Relaxed surfaces of IrPd4Co2 (Amm2)

Miller indices refer to the conventional cell with roughly a = 3.8 Å, b = 3.8 Å, c = 26.5 Å. A slab's termination, or an adsorbate's site, needn't be the most stable one. Unless it was free, the lattice is the bulk crystal's, which may come from another functional.

A (117) slab (16 Co, 8 Ir and 32 Pd atoms, net moment 53.8 μB), relaxed in r2SCAN with the first 28 atoms held:
56
Lattice="5.4032 0 0 1.3231 16.3016 0 0 0 21.0888" pbc="T T F"
Pd 1.359 3.791 5.922
Pd 2.678 10.764 5.939
Pd 5.369 10.769 5.934
Ir 4.062 3.71 6.024
Pd 5.399 6.247 6.016
Pd 2.726 6.25 6.016
Pd 4.031 13.169 5.975
Co 5.393 1.549 6.116
Co 2.73 1.568 6.105
Co 1.343 8.464 6.069
Co 4.039 8.453 6.06
Ir 1.33 13.199 6.072
Pd 2.678 15.61 6.067
Pd 5.394 15.602 6.059
Ir 1.363 2.155 8.111
Pd 2.702 9.171 8.132
Pd 5.403 9.173 8.133
Co 2.717 0.002 8.236
Pd 4.064 2.233 8.167
Pd 2.709 4.663 8.239
Pd 5.411 4.661 8.237
Co 1.355 6.879 8.159
Co 4.056 6.934 8.197
Pd 1.347 11.605 8.207
Ir 4.048 11.605 8.207
Co 0.016 0.027 8.254
Pd 2.694 14.03 8.275
Pd 5.395 14.033 8.277
Ir 4.079 0.626 10.333
Pd 2.687 7.63 10.33
Pd 5.401 7.631 10.338
Pd 1.378 0.705 10.361
Pd 2.707 3.126 10.433
Pd 5.41 3.122 10.432
Co 1.343 5.421 10.402
Co 4.051 5.367 10.371
Pd 4.051 10.064 10.377
Co 1.324 14.786 10.402
Co 4.094 14.805 10.446
Ir 1.353 10.054 10.451
Pd 2.715 12.489 10.453
Pd 5.409 12.486 10.456
Ir 2.69 15.291 12.444
Co 1.374 3.84 12.464
Co 4.068 3.837 12.517
Pd 2.704 6.054 12.549
Ir 4.04 8.489 12.53
Co 1.358 13.207 12.547
Co 4.038 13.187 12.543
Pd 2.739 1.531 12.632
Pd 5.427 1.538 12.634
Pd 5.38 6.046 12.555
Pd 5.399 15.409 12.634
Pd 1.335 8.491 12.657
Pd 2.697 10.886 12.682
Pd 5.4 10.905 12.669

A (117) slab (16 Co, 8 Ir and 32 Pd atoms, net moment 53.7 μB), relaxed in r2SCAN with the first 28 atoms held:
56
Lattice="5.4032 0 0 1.3231 16.3016 0 0 0 21.0888" pbc="T T F"
Pd 1.342 8.461 5.947
Pd 2.699 10.849 5.904
Pd 5.41 10.869 5.917
Pd 2.742 1.491 5.959
Pd 5.427 1.499 5.954
Pd 2.711 6.015 6.046
Pd 5.39 6.007 6.046
Co 1.353 13.175 6.017
Co 4.037 13.152 6.025
Pd 5.396 15.375 5.96
Co 1.387 3.793 6.106
Co 4.077 3.801 6.067
Ir 4.05 8.449 6.063
Ir 2.691 15.265 6.118
Pd 5.419 3.096 8.15
Pd 2.702 12.466 8.111
Pd 5.403 12.463 8.113
Co 4.048 14.761 8.134
Pd 1.371 0.666 8.221
Pd 2.717 3.094 8.151
Co 4.064 5.312 8.23
Co 1.363 5.367 8.191
Ir 1.355 10.038 8.181
Pd 4.056 10.038 8.181
Co 1.347 14.736 8.152
Ir 4.072 0.588 8.277
Pd 2.709 7.606 8.255
Pd 5.411 7.604 8.256
Pd 2.698 14.018 10.309
Pd 5.386 14.001 10.308
Co 4.069 16.258 10.35
Pd 4.063 2.206 10.369
Pd 2.71 4.629 10.373
Pd 5.429 4.631 10.368
Co 1.375 6.846 10.434
Co 4.064 6.887 10.393
Pd 2.709 9.149 10.428
Pd 5.417 9.146 10.444
Pd 1.353 11.575 10.351
Ir 4.053 11.59 10.41
Co 6.698 16.288 10.368
Ir 1.367 2.13 10.492
Co 2.748 1.532 12.47
Co 5.373 1.518 12.458
Ir 4.066 3.669 12.548
Co 1.346 8.433 12.497
Co 4.048 8.427 12.516
Ir 1.336 13.158 12.504
Pd 2.677 15.585 12.522
Pd 5.392 15.56 12.548
Pd 2.73 6.22 12.586
Pd 5.413 6.224 12.573
Pd 2.683 10.727 12.639
Pd 5.38 10.744 12.649
Pd 4.029 13.142 12.627
Pd 1.363 3.752 12.688

A (117) slab with H2O added as an adsorbate (16 Co, 2 H, 8 Ir, 1 O and 32 Pd atoms, net moment 52.5 μB), relaxed in r2SCAN with the first 28 atoms held:
59
Lattice="5.4032 0 0 1.3231 16.3016 0 0 0 21.0888" pbc="T T F"
Pd 1.359 3.791 5.922
Pd 2.678 10.764 5.939
Pd 5.369 10.769 5.934
Ir 4.062 3.71 6.024
Pd 5.399 6.247 6.016
Pd 2.726 6.25 6.016
Pd 4.031 13.169 5.975
Co 5.393 1.549 6.116
Co 2.73 1.568 6.105
Co 1.343 8.464 6.069
Co 4.039 8.453 6.06
Ir 1.33 13.199 6.072
Pd 2.678 15.61 6.067
Pd 5.394 15.602 6.059
Ir 1.363 2.155 8.111
Pd 2.702 9.171 8.132
Pd 5.403 9.173 8.133
Co 2.717 0.002 8.236
Pd 4.064 2.233 8.167
Pd 2.709 4.663 8.239
Pd 5.411 4.661 8.237
Co 1.355 6.879 8.159
Co 4.056 6.934 8.197
Pd 1.347 11.605 8.207
Ir 4.048 11.605 8.207
Co 0.016 0.027 8.254
Pd 2.694 14.03 8.275
Pd 5.395 14.033 8.277
Ir 4.072 0.611 10.326
Pd 2.708 7.604 10.313
Pd 5.419 7.602 10.313
Pd 1.372 0.7 10.354
Co 4.065 5.341 10.389
Co 1.377 5.383 10.425
Ir 1.366 10.036 10.44
Pd 4.065 10.053 10.373
Pd 2.718 12.48 10.449
Co 1.323 14.778 10.397
Co 4.091 14.795 10.437
Pd 2.713 3.108 10.456
Pd 5.438 3.125 10.453
Pd 5.411 12.48 10.458
Ir 2.686 15.272 12.44
Co 4.044 3.832 12.486
Pd 5.416 6.055 12.545
Ir 4.064 8.474 12.514
Pd 2.704 1.448 12.633
Pd 5.385 1.489 12.616
Co 1.373 3.787 12.596
Pd 2.742 6.053 12.557
Pd 1.36 8.47 12.645
Co 1.363 13.177 12.55
Co 4.032 13.155 12.554
Pd 5.393 15.36 12.635
Pd 2.711 10.864 12.671
Pd 5.41 10.877 12.663
O 1.259 3.793 14.745
H 0.693 4.552 14.948
H 0.735 3.009 14.967

A (117) slab with H2O added as an adsorbate (16 Co, 2 H, 8 Ir, 1 O and 32 Pd atoms, net moment 52.4 μB), relaxed in r2SCAN with the first 28 atoms held:
59
Lattice="5.4032 0 0 1.3231 16.3016 0 0 0 21.0888" pbc="T T F"
Pd 1.342 8.461 5.947
Pd 2.699 10.849 5.904
Pd 5.41 10.869 5.917
Pd 2.742 1.491 5.959
Pd 5.427 1.499 5.954
Pd 2.711 6.015 6.046
Pd 5.39 6.007 6.046
Co 1.353 13.175 6.017
Co 4.037 13.152 6.025
Pd 5.396 15.375 5.96
Co 1.387 3.793 6.106
Co 4.077 3.801 6.067
Ir 4.05 8.449 6.063
Ir 2.691 15.265 6.118
Pd 5.419 3.096 8.15
Pd 2.702 12.466 8.111
Pd 5.403 12.463 8.113
Co 4.048 14.761 8.134
Pd 1.371 0.666 8.221
Pd 2.717 3.094 8.151
Co 4.064 5.312 8.23
Co 1.363 5.367 8.191
Ir 1.355 10.038 8.181
Pd 4.056 10.038 8.181
Co 1.347 14.736 8.152
Ir 4.072 0.588 8.277
Pd 2.709 7.606 8.255
Pd 5.411 7.604 8.256
Pd 1.351 11.573 10.342
Pd 2.697 14.017 10.308
Pd 5.387 13.999 10.309
Pd 4.058 2.199 10.368
Pd 2.696 4.626 10.364
Pd 5.417 4.624 10.365
Co 1.34 6.833 10.427
Co 4.049 6.879 10.378
Pd 5.404 9.135 10.442
Ir 4.05 11.585 10.392
Co 4.067 16.255 10.351
Co 6.696 16.282 10.366
Ir 1.361 2.127 10.491
Pd 2.674 9.124 10.459
Co 2.743 1.531 12.467
Co 5.375 1.518 12.459
Ir 4.057 3.663 12.541
Co 4.061 8.422 12.49
Ir 1.342 13.164 12.508
Pd 2.68 15.587 12.52
Pd 2.705 6.209 12.557
Pd 5.384 6.203 12.57
Co 1.322 8.462 12.624
Pd 2.699 10.779 12.624
Pd 5.392 10.771 12.629
Pd 4.042 13.161 12.625
Pd 5.397 15.564 12.551
Pd 1.354 3.754 12.695
O 1.535 8.456 14.763
H 2.131 7.72 14.967
H 2.029 9.264 14.974

A (117) slab with NH3 added as an adsorbate (16 Co, 3 H, 8 Ir, 1 N and 32 Pd atoms, net moment 51.2 μB), relaxed in r2SCAN with the first 28 atoms held:
60
Lattice="5.4032 0 0 1.3231 16.3016 0 0 0 21.0888" pbc="T T F"
Pd 1.342 8.461 5.947
Pd 2.699 10.849 5.904
Pd 5.41 10.869 5.917
Pd 2.742 1.491 5.959
Pd 5.427 1.499 5.954
Pd 2.711 6.015 6.046
Pd 5.39 6.007 6.046
Co 1.353 13.175 6.017
Co 4.037 13.152 6.025
Pd 5.396 15.375 5.96
Co 1.387 3.793 6.106
Co 4.077 3.801 6.067
Ir 4.05 8.449 6.063
Ir 2.691 15.265 6.118
Pd 5.419 3.096 8.15
Pd 2.702 12.466 8.111
Pd 5.403 12.463 8.113
Co 4.048 14.761 8.134
Pd 1.371 0.666 8.221
Pd 2.717 3.094 8.151
Co 4.064 5.312 8.23
Co 1.363 5.367 8.191
Ir 1.355 10.038 8.181
Pd 4.056 10.038 8.181
Co 1.347 14.736 8.152
Ir 4.072 0.588 8.277
Pd 2.709 7.606 8.255
Pd 5.411 7.604 8.256
Pd 2.698 14.01 10.316
Pd 5.396 13.994 10.314
Co 4.066 16.256 10.345
Co 6.703 16.281 10.348
Pd 4.062 2.2 10.369
Pd 2.706 4.63 10.372
Pd 5.425 4.628 10.367
Co 1.362 6.834 10.419
Co 4.053 6.887 10.391
Pd 2.692 9.147 10.423
Pd 5.41 9.147 10.429
Pd 1.352 11.591 10.382
Ir 4.05 11.593 10.391
Ir 1.364 2.129 10.493
Co 2.745 1.539 12.471
Co 5.378 1.533 12.464
Ir 4.065 3.674 12.541
Co 1.344 8.445 12.511
Co 4.052 8.445 12.502
Pd 2.683 15.61 12.515
Pd 5.396 15.589 12.542
Pd 2.713 6.236 12.575
Pd 5.401 6.231 12.567
Pd 2.696 10.725 12.63
Pd 5.398 10.734 12.634
Ir 1.345 13.194 12.615
Pd 4.044 13.161 12.604
Pd 1.362 3.769 12.696
N 1.367 13.161 14.714
H 1.314 12.202 15.045
H 2.227 13.58 15.054
H 5.981 13.684 15.08

A (117) slab with NH3 added as an adsorbate (16 Co, 3 H, 8 Ir, 1 N and 32 Pd atoms, net moment 51.3 μB), relaxed in r2SCAN with the first 28 atoms held:
60
Lattice="5.4032 0 0 1.3231 16.3016 0 0 0 21.0888" pbc="T T F"
Pd 1.359 3.791 5.922
Pd 2.678 10.764 5.939
Pd 5.369 10.769 5.934
Ir 4.062 3.71 6.024
Pd 5.399 6.247 6.016
Pd 2.726 6.25 6.016
Pd 4.031 13.169 5.975
Co 5.393 1.549 6.116
Co 2.73 1.568 6.105
Co 1.343 8.464 6.069
Co 4.039 8.453 6.06
Ir 1.33 13.199 6.072
Pd 2.678 15.61 6.067
Pd 5.394 15.602 6.059
Ir 1.363 2.155 8.111
Pd 2.702 9.171 8.132
Pd 5.403 9.173 8.133
Co 2.717 0.002 8.236
Pd 4.064 2.233 8.167
Pd 2.709 4.663 8.239
Pd 5.411 4.661 8.237
Co 1.355 6.879 8.159
Co 4.056 6.934 8.197
Pd 1.347 11.605 8.207
Ir 4.048 11.605 8.207
Co 0.016 0.027 8.254
Pd 2.694 14.03 8.275
Pd 5.395 14.033 8.277
Ir 4.073 0.623 10.334
Pd 2.705 7.634 10.331
Pd 5.412 7.635 10.34
Pd 1.37 0.705 10.36
Pd 2.716 3.117 10.437
Pd 5.423 3.122 10.428
Co 1.362 5.418 10.392
Co 4.066 5.358 10.378
Ir 1.362 10.045 10.418
Pd 4.058 10.049 10.407
Pd 2.715 12.482 10.444
Co 1.32 14.784 10.399
Co 4.092 14.806 10.435
Pd 5.408 12.48 10.452
Ir 2.684 15.28 12.439
Co 1.348 3.823 12.477
Co 4.047 3.824 12.503
Co 4.034 13.177 12.545
Pd 2.693 1.502 12.639
Pd 5.382 1.535 12.627
Pd 2.731 6.023 12.554
Pd 5.416 6.03 12.553
Ir 4.062 8.445 12.638
Pd 1.359 8.471 12.631
Co 1.354 13.185 12.554
Pd 5.391 15.391 12.635
Pd 2.7 10.894 12.666
Pd 5.403 10.896 12.656
N 4.05 8.466 14.735
H 4.043 7.518 15.097
H 4.878 8.949 15.071
H 3.224 8.957 15.061
